Relaxed surfaces of LuSnRu2 (Fm-3m)

Miller indices refer to the conventional cell with roughly a = 6.5 Å. A slab's termination, or an adsorbate's site, needn't be the most stable one. Unless it was free, the lattice is the bulk crystal's, which may come from another functional.

A (110) slab (7 Lu, 14 Ru and 7 Sn atoms), relaxed in r2SCAN:
28
Lattice="4.5947 0 0 0 6.4979 0 0 0 29.0242" pbc="T T F"
Lu 0 0 7.534
Sn 0 3.249 7.596
Ru 2.297 1.744 7.776
Ru 2.297 4.754 7.776
Sn 2.297 0 9.909
Ru 0 1.589 9.875
Ru 0 4.909 9.875
Lu 2.297 3.249 9.989
Lu 0 0 12.21
Ru 2.297 1.616 12.213
Sn 0 3.249 12.222
Ru 2.297 4.882 12.213
Sn 2.297 0 14.512
Ru 0 1.62 14.512
Lu 2.297 3.249 14.512
Ru 0 4.878 14.512
Lu 0 0 16.814
Ru 2.297 1.616 16.812
Sn 0 3.249 16.803
Ru 2.297 4.882 16.812
Lu 2.297 3.249 19.035
Sn 2.297 0 19.116
Ru 0 1.589 19.149
Ru 0 4.909 19.149
Ru 2.297 1.744 21.248
Ru 2.297 4.754 21.248
Sn 0 3.249 21.428
Lu 0 0 21.49

A (311) slab (14 Lu, 28 Ru and 14 Sn atoms), relaxed in r2SCAN:
56
Lattice="4.5947 0 0 0 15.239 0 0 0 28.9544" pbc="T T F"
Lu 0 15.143 7.741
Ru 2.297 7.515 8.301
Ru 0 12.484 8.341
Sn 0 9.755 8.516
Sn 2.297 1.993 8.659
Ru 0 7.102 9.114
Ru 2.297 14.572 9.11
Lu 0 4.193 9.458
Lu 2.297 11.789 9.533
Ru 0 1.4 9.996
Ru 2.297 9.021 10.087
Sn 2.297 6.156 10.649
Sn 0 13.845 10.644
Ru 2.297 3.442 10.938
Ru 0 11.063 11.027
Lu 2.297 0.675 11.554
Lu 0 8.35 11.612
Ru 0 5.509 11.921
Ru 2.297 13.128 12.009
Sn 0 2.768 12.493
Sn 2.297 10.409 12.577
Ru 2.297 7.621 13.008
Ru 0 15.236 13.008
Lu 2.297 4.828 13.478
Lu 0 12.451 13.51
Ru 2.297 2.071 13.978
Ru 0 9.691 14.026
Sn 0 6.927 14.477
Sn 2.297 14.546 14.477
Ru 0 4.163 14.929
Ru 2.297 11.783 14.977
Lu 0 1.403 15.445
Lu 2.297 9.026 15.477
Ru 2.297 6.233 15.947
Ru 0 13.857 15.947
Sn 2.297 3.445 16.377
Sn 0 11.086 16.462
Ru 2.297 0.725 16.945
Ru 0 8.344 17.033
Lu 0 5.504 17.343
Lu 2.297 13.178 17.401
Ru 0 2.791 17.927
Ru 2.297 10.412 18.017
Sn 0 0.009 18.31
Sn 2.297 7.698 18.305
Ru 2.297 4.832 18.868
Ru 0 12.453 18.958
Lu 2.297 2.065 19.421
Lu 0 9.66 19.496
Ru 0 6.752 19.84
Ru 2.297 14.521 19.844
Sn 2.297 11.861 20.295
Sn 0 4.099 20.438
Ru 0 1.369 20.614
Ru 2.297 6.338 20.654
Lu 0 13.95 21.214

A (100) slab (10 Lu, 20 Ru and 10 Sn atoms), relaxed in r2SCAN with the first 16 atoms held:
40
Lattice="6.4979 0 0 0 6.4979 0 0 0 29.8603" pbc="T T F"
Sn 0 0 12.493
Lu 3.249 0 12.493
Lu 0 3.249 12.493
Sn 3.249 3.249 12.493
Ru 1.624 1.624 14.118
Ru 4.873 1.624 14.118
Ru 1.624 4.873 14.118
Ru 4.873 4.873 14.118
Lu 0 0 15.742
Sn 3.249 0 15.742
Sn 0 3.249 15.742
Lu 3.249 3.249 15.742
Ru 1.624 1.624 17.367
Ru 4.873 1.624 17.367
Ru 1.624 4.873 17.367
Ru 4.873 4.873 17.367
Ru 1.99 1.99 7.666
Ru 4.508 1.99 7.666
Ru 1.99 4.508 7.666
Ru 4.508 4.508 7.666
Lu 0 0 8.846
Sn 3.249 0 9.228
Sn 0 3.249 9.228
Lu 3.249 3.249 9.607
Ru 1.546 1.546 10.804
Ru 4.952 1.546 10.804
Ru 1.546 4.952 10.804
Ru 4.952 4.952 10.804
Sn 0 0 18.969
Lu 3.249 0 18.956
Lu 0 3.249 18.956
Sn 3.249 3.249 18.967
Ru 1.624 1.624 20.685
Ru 4.874 1.624 20.685
Ru 1.624 4.874 20.685
Ru 4.874 4.874 20.685
Sn 3.249 0 22.138
Sn 0 3.249 22.138
Lu 0 0 22.225
Lu 3.249 3.249 22.224

A (210) slab (16 Lu, 32 Ru and 16 Sn atoms), relaxed in r2SCAN:
64
Lattice="6.4979 0 0 0 14.5298 0 0 0 26.8638" pbc="T T F"
Ru 1.279 2.479 7.924
Ru 5.219 2.479 7.924
Sn 3.249 0.246 8.246
Lu 3.249 6.914 8.349
Lu 0 14.43 8.325
Sn 0 7.13 8.384
Ru 1.385 4.879 9.009
Ru 5.113 4.879 9.009
Ru 1.863 12.505 9.196
Ru 4.635 12.505 9.196
Lu 0 10.301 9.619
Sn 3.249 10.166 9.773
Lu 3.249 2.911 9.853
Sn 0 2.803 10.147
Ru 1.649 7.985 10.371
Ru 4.849 7.985 10.371
Ru 1.627 0.691 10.507
Ru 4.871 0.691 10.507
Sn 3.249 5.806 11.215
Lu 0 5.833 11.262
Sn 0 13.052 11.252
Lu 3.249 13.078 11.384
Ru 1.589 10.872 11.91
Ru 4.909 10.872 11.91
Ru 1.658 3.646 12.024
Ru 4.84 3.646 12.024
Sn 0 8.745 12.644
Lu 0 1.383 12.741
Sn 3.249 1.442 12.719
Lu 3.249 8.749 12.676
Ru 1.632 6.566 13.39
Ru 4.866 6.566 13.39
Ru 1.617 13.775 13.473
Ru 4.881 13.775 13.473
Sn 0 4.37 14.145
Lu 3.249 4.428 14.123
Lu 0 11.593 14.188
Sn 3.249 11.597 14.22
Ru 1.591 2.166 14.839
Ru 4.907 2.166 14.839
Ru 1.66 9.47 14.954
Ru 4.838 9.47 14.954
Lu 0 7.264 15.48
Sn 0 0.006 15.649
Sn 3.249 7.29 15.612
Lu 3.249 14.509 15.602
Ru 1.622 5.121 16.357
Ru 4.876 5.121 16.357
Ru 1.6 12.356 16.493
Ru 4.898 12.356 16.493
Sn 3.249 3.009 16.717
Lu 0 2.901 17.011
Sn 0 10.175 17.091
Lu 3.249 10.04 17.245
Ru 1.386 7.837 17.667
Ru 5.112 7.837 17.667
Ru 1.864 0.933 17.854
Ru 4.634 0.933 17.854
Lu 3.249 5.912 18.539
Sn 3.249 13.212 18.48
Lu 0 13.428 18.515
Sn 0 5.565 18.617
Ru 1.97 3.332 18.939
Ru 4.528 3.332 18.939
